Relaxed crystal structures

CuTiO3 (P1), relaxed in r2SCAN+U:
{"group": "P1", "cell": {"a": 6.332, "b": 6.408, "c": 7.36, "alpha": 55.46, "beta": 124.33, "gamma": 108.32}, "sites": [["Cu", "1a", 0, 0, 0], ["Cu", "1a", 0.0132, 0.9931, 0.5081], ["Cu", "1a", 0.4617, 0.6389, 0.8735], ["Cu", "1a", 0.4995, 0.5014, 0.5102], ["Ti", "1a", 0.5061, 0.0341, 0.471], ["Ti", "1a", 0.9857, 0.5059, 0.4867], ["Ti", "1a", 0.5129, 0.0188, 1.0014], ["Ti", "1a", 1.0024, 0.4907, 1.0046], ["O", "1a", 0.1952, 0.8038, 0.5072], ["O", "1a", 0.2238, 0.7774, 0.8847], ["O", "1a", 0.8178, 0.1846, 0.495], ["O", "1a", 0.8192, 0.1836, 0.1356], ["O", "1a", 0.3196, 0.3114, 0.7037], ["O", "1a", 0.6686, 0.6695, 0.7212], ["O", "1a", 0.3223, 0.3174, 0.3178], ["O", "1a", 0.6844, 0.6804, 0.3191], ["O", "1a", 0.3725, 0.0106, 0.1813], ["O", "1a", 0.9915, 0.6275, 0.1824], ["O", "1a", 0.6297, 0.9927, 0.8188], ["O", "1a", 0.0036, 0.3737, 0.8169]]}

AgCu4Ta3O12 (P-1), relaxed in r2SCAN+U:
{"group": "P-1", "cell": {"a": 6.544, "b": 6.575, "c": 6.584, "alpha": 109.37, "beta": 110.4, "gamma": 109.12}, "sites": [["Ag", "1a", 0, 0, 0], ["Cu", "1g", 0, 0.5, 0.5], ["Cu", "1f", 0.5, 0, 0.5], ["Cu", "1e", 0.5, 0.5, 0], ["Cu", "1h", 0.5, 0.5, 0.5], ["Ta", "1d", 0.5, 0, 0], ["Ta", "1c", 0, 0.5, 0], ["Ta", "1b", 0, 0, 0.5], ["O", "2i", 0.493, 0.3006, 0.1607], ["O", "2i", 0.1778, 0.495, 0.3072], ["O", "2i", 0.3019, 0.1631, 0.4953], ["O", "2i", 0.1278, 0.3115, 0.8199], ["O", "2i", 0.825, 0.1348, 0.3117], ["O", "2i", 0.3062, 0.8216, 0.1278]]}

AgCu4Ta3O12 (P-1), relaxed in r2SCAN+U:
{"group": "P-1", "cell": {"a": 7.556, "b": 6.567, "c": 10.753, "alpha": 90.06, "beta": 89.95, "gamma": 125.59}, "sites": [["Ag", "1a", 0, 0, 0], ["Ag", "1f", 0.5, 0, 0.5], ["Cu", "2i", 0.2554, 0.5098, 0.2492], ["Cu", "2i", 0.2359, 0.4892, 0.7437], ["Cu", "1d", 0.5, 0, 0], ["Cu", "1b", 0, 0, 0.5], ["Cu", "1e", 0.5, 0.5, 0], ["Cu", "1g", 0, 0.5, 0.5], ["Ta", "2i", 0.2431, -0.008, 0.7482], ["Ta", "2i", 0.2568, 0.0107, 0.2474], ["Ta", "1c", 0, 0.5, 0], ["Ta", "1h", 0.5, 0.5, 0.5], ["O", "2i", 0.3159, 0.2911, 0.8252], ["O", "2i", 0.8428, 0.3138, 0.3459], ["O", "2i", 0.3991, 0.181, 0.0885], ["O", "2i", 0.8995, 0.1521, 0.6041], ["O", "2i", 0.2395, 0.4992, 0.0667], ["O", "2i", 0.7334, 0.4908, 0.5683], ["O", "2i", 0.4831, 0.3168, 0.3442], ["O", "2i", 0.9683, 0.3027, 0.8481], ["O", "2i", 0.5606, 0.1191, 0.7458], ["O", "2i", 0.0723, 0.1442, 0.2413], ["O", "2i", 0.2206, 0.8173, 0.9071], ["O", "2i", 0.7179, 0.8279, 0.4143]]}

BiCu4Ti2TaO12 (P1), relaxed in r2SCAN+U:
{"group": "P1", "cell": {"a": 6.589, "b": 6.528, "c": 6.524, "alpha": 108.68, "beta": 109.57, "gamma": 110.56}, "sites": [["Bi", "1a", 0.073, 0.0879, 0.0828], ["Cu", "1a", 0.006, 0.498, 0.4966], ["Cu", "1a", 0.5018, 0.0094, 0.5011], ["Cu", "1a", 0.4982, 0.4977, 0.0046], ["Cu", "1a", 0.5345, 0.5273, 0.5346], ["Ta", "1a", 0.5025, -0.0074, -0.0097], ["Ti", "1a", -0.0103, 0.5219, 0.0007], ["Ti", "1a", -0.0086, -0.0001, 0.5193], ["O", "1a", 0.4788, 0.2937, 0.1681], ["O", "1a", 0.5015, 0.6931, 0.8359], ["O", "1a", 0.1632, 0.4778, 0.2882], ["O", "1a", 0.8486, 0.5049, 0.6986], ["O", "1a", 0.3063, 0.1853, 0.4822], ["O", "1a", 0.6981, 0.8316, 0.5142], ["O", "1a", 0.1279, 0.2966, 0.826], ["O", "1a", 0.8736, 0.6961, 0.1793], ["O", "1a", 0.8254, 0.125, 0.3027], ["O", "1a", 0.1823, 0.8739, 0.6883], ["O", "1a", 0.3076, 0.832, 0.1342], ["O", "1a", 0.6918, 0.1808, 0.8721]]}

Cu4ZnTa3O12 (R3), relaxed in r2SCAN+U:
{"group": "R3", "cell": {"a": 10.727, "c": 6.542}, "sites": [["Cu", "3a", 0, 0, 0], ["Cu", "9b", 0.0027, 0.5008, 0.8698], ["Zn", "3a", 0, 0, 0.4004], ["Ta", "9b", 0.0058, 0.5041, 0.3729], ["O", "9b", 0.0171, 0.1754, 0.5449], ["O", "9b", 0.0423, 0.2621, 0.9553], ["O", "9b", 0.1105, 0.7102, 0.4481], ["O", "9b", 0.1717, 0.1527, 0.1885]]}

Cu4CoTa3O12 (R3), relaxed in r2SCAN+U:
{"group": "R3", "cell": {"a": 10.711, "c": 6.547}, "sites": [["Cu", "3a", 0, 0, 0], ["Cu", "9b", 0.003, 0.5013, 0.8806], ["Co", "3a", 0, 0, 0.4007], ["Ta", "9b", 0.0065, 0.5043, 0.3837], ["O", "9b", 0.017, 0.1753, 0.5556], ["O", "9b", 0.0422, 0.2615, 0.9661], ["O", "9b", 0.1103, 0.7102, 0.4596], ["O", "9b", 0.1708, 0.1513, 0.2001]]}

Cu4ZnTa2SbO12 (P1), relaxed in r2SCAN+U:
{"group": "P1", "cell": {"a": 6.557, "b": 6.55, "c": 6.597, "alpha": 109.55, "beta": 109.64, "gamma": 109.54}, "sites": [["Cu", "1a", 0, 0, 0], ["Cu", "1a", 0.8761, 0.3666, 0.3638], ["Cu", "1a", 0.371, 0.8694, 0.3627], ["Cu", "1a", 0.3705, 0.3667, 0.8674], ["Zn", "1a", 0.4054, 0.4013, 0.3999], ["Sb", "1a", 0.3756, 0.8663, 0.863], ["Ta", "1a", 0.868, 0.372, 0.8642], ["Ta", "1a", 0.8729, 0.8676, 0.3716], ["O", "1a", 0.5632, 0.6963, 0.3601], ["O", "1a", 0.368, 0.5573, 0.6965], ["O", "1a", 0.7063, 0.3673, 0.558], ["O", "1a", 0.998, 0.1711, 0.6867], ["O", "1a", 0.6986, 0.9981, 0.1709], ["O", "1a", 0.1791, 0.6943, 0.9947], ["O", "1a", 0.5602, 0.043, 0.7297], ["O", "1a", 0.7432, 0.5582, 0.0438], ["O", "1a", 0.0502, 0.7347, 0.5521], ["O", "1a", 0.3623, 0.1652, 0.0279], ["O", "1a", 0.0419, 0.3622, 0.1648], ["O", "1a", 0.1755, 0.0393, 0.3595]]}

Cu8ZnCoTa6O24 (R3), relaxed in r2SCAN+U:
{"group": "R3", "cell": {"a": 10.718, "c": 13.091}, "sites": [["Cu", "3a", 0, 0, 0.999], ["Cu", "3a", 0, 0, 0.4946], ["Zn", "3a", 0, 0, 0.1993], ["Co", "3a", 0, 0, 0.695], ["Cu", "9b", 0.9974, 0.4992, 0.4348], ["Cu", "9b", 0.9966, 0.4986, 0.9348], ["Ta", "9b", 0.9935, 0.4955, 0.1864], ["Ta", "9b", 0.9937, 0.4957, 0.6865], ["O", "9b", 0.9832, 0.8248, 0.2722], ["O", "9b", 0.9827, 0.8246, 0.7723], ["O", "9b", 0.9578, 0.7387, 0.4775], ["O", "9b", 0.9578, 0.7378, 0.9775], ["O", "9b", 0.89, 0.2898, 0.224], ["O", "9b", 0.8893, 0.2897, 0.7242], ["O", "9b", 0.8284, 0.8476, 0.0938], ["O", "9b", 0.8292, 0.8486, 0.5946]]}

Cu8ZnCoTa6O24 (R3), relaxed in r2SCAN:
{"group": "R3", "cell": {"a": 10.709, "c": 13.122}, "sites": [["Cu", "3a", 0, 0, 0.001], ["Cu", "3a", 0, 0, 0.4956], ["Zn", "3a", 0, 0, 0.1956], ["Co", "3a", 0, 0, 0.688], ["Cu", "9b", 0.9988, 0.4996, 0.4251], ["Cu", "9b", 0.9969, 0.498, 0.9251], ["Ta", "9b", 0.9923, 0.4955, 0.1767], ["Ta", "9b", 0.9931, 0.4952, 0.6768], ["O", "9b", 0.9836, 0.825, 0.263], ["O", "9b", 0.9824, 0.8273, 0.7625], ["O", "9b", 0.958, 0.7391, 0.4677], ["O", "9b", 0.9578, 0.7386, 0.9675], ["O", "9b", 0.8907, 0.2902, 0.2146], ["O", "9b", 0.8894, 0.2898, 0.7148], ["O", "9b", 0.8301, 0.8482, 0.0829], ["O", "9b", 0.8313, 0.8501, 0.5844]]}

Cu8ZnCoTa6O24 (R-3), relaxed in r2SCAN+U:
{"group": "R-3", "cell": {"a": 10.698, "c": 13.089}, "sites": [["Zn", "3a", 0, 0, 0], ["Co", "3b", 0, 0, 0.5], ["Cu", "6c", 0, 0, 0.2035], ["Cu", "18f", 1.0031, 0.502, 0.2486], ["Ta", "9e", 0.5, 0, 0], ["Ta", "9d", 0.5, 0, 0.5], ["O", "18f", 0.8309, 0.8466, 0.908], ["O", "18f", 0.9796, 0.8251, 0.5871], ["O", "18f", 0.9583, 0.7371, 0.7926], ["O", "18f", 0.9557, 0.7341, 0.2939]]}

Cu8ZnCoTa6O24 (P1), relaxed in r2SCAN+U:
{"group": "P1", "cell": {"a": 7.572, "b": 6.569, "c": 10.737, "alpha": 90, "beta": 90, "gamma": 125.51}, "sites": [["Cu", "1a", 0.13, 0.13, 0], ["Cu", "1a", 0.365, 0.861, 0.5013], ["Zn", "1a", 0.527, 0.5288, 0.0025], ["Co", "1a", 0.9606, 0.4573, 0.5013], ["Cu", "1a", 0.234, 0.4837, 0.2529], ["Cu", "1a", 0.7335, 0.4811, 0.751], ["Cu", "1a", 0.2334, 0.4834, 0.7499], ["Cu", "1a", 0.7339, 0.4818, 0.252], ["Cu", "1a", 0.4848, -0.0169, 0.0005], ["Cu", "1a", -0.0163, -0.0192, 0.502], ["Ta", "1a", 0.2341, -0.0187, 0.7517], ["Ta", "1a", 0.7322, -0.0172, 0.2528], ["Ta", "1a", 0.2308, -0.0182, 0.2511], ["Ta", "1a", 0.7348, -0.0181, 0.7501], ["Ta", "1a", -0.0195, 0.4805, 0.0018], ["Ta", "1a", 0.4868, 0.4802, 0.5007], ["O", "1a", 0.3133, 0.2861, 0.8355], ["O", "1a", 0.817, 0.2879, 0.3361], ["O", "1a", 0.6524, 0.6783, 0.1688], ["O", "1a", 0.1524, 0.6786, 0.6623], ["O", "1a", 0.2186, 0.4763, 0.0707], ["O", "1a", 0.7206, 0.4811, 0.5707], ["O", "1a", 0.7466, 0.4819, 0.9322], ["O", "1a", 0.2495, 0.4918, 0.4347], ["O", "1a", 0.3815, 0.1464, 0.0964], ["O", "1a", 0.8873, 0.1501, 0.5982], ["O", "1a", 0.583, 0.8177, 0.9041], ["O", "1a", 0.0856, 0.8123, 0.4068], ["O", "1a", 0.4587, 0.2898, 0.3478], ["O", "1a", 0.9605, 0.2915, 0.8476], ["O", "1a", 0.5073, 0.6747, 0.654], ["O", "1a", 0.0079, 0.674, 0.1548], ["O", "1a", 0.5486, 0.1108, 0.7435], ["O", "1a", 0.0497, 0.1129, 0.2461], ["O", "1a", 0.4183, 0.8541, 0.2599], ["O", "1a", 0.9182, 0.8512, 0.7583], ["O", "1a", 0.2018, 0.8037, 0.9117], ["O", "1a", 0.7038, 0.8046, 0.4121], ["O", "1a", 0.7642, 0.1596, 0.0915], ["O", "1a", 0.2665, 0.1582, 0.5896]]}
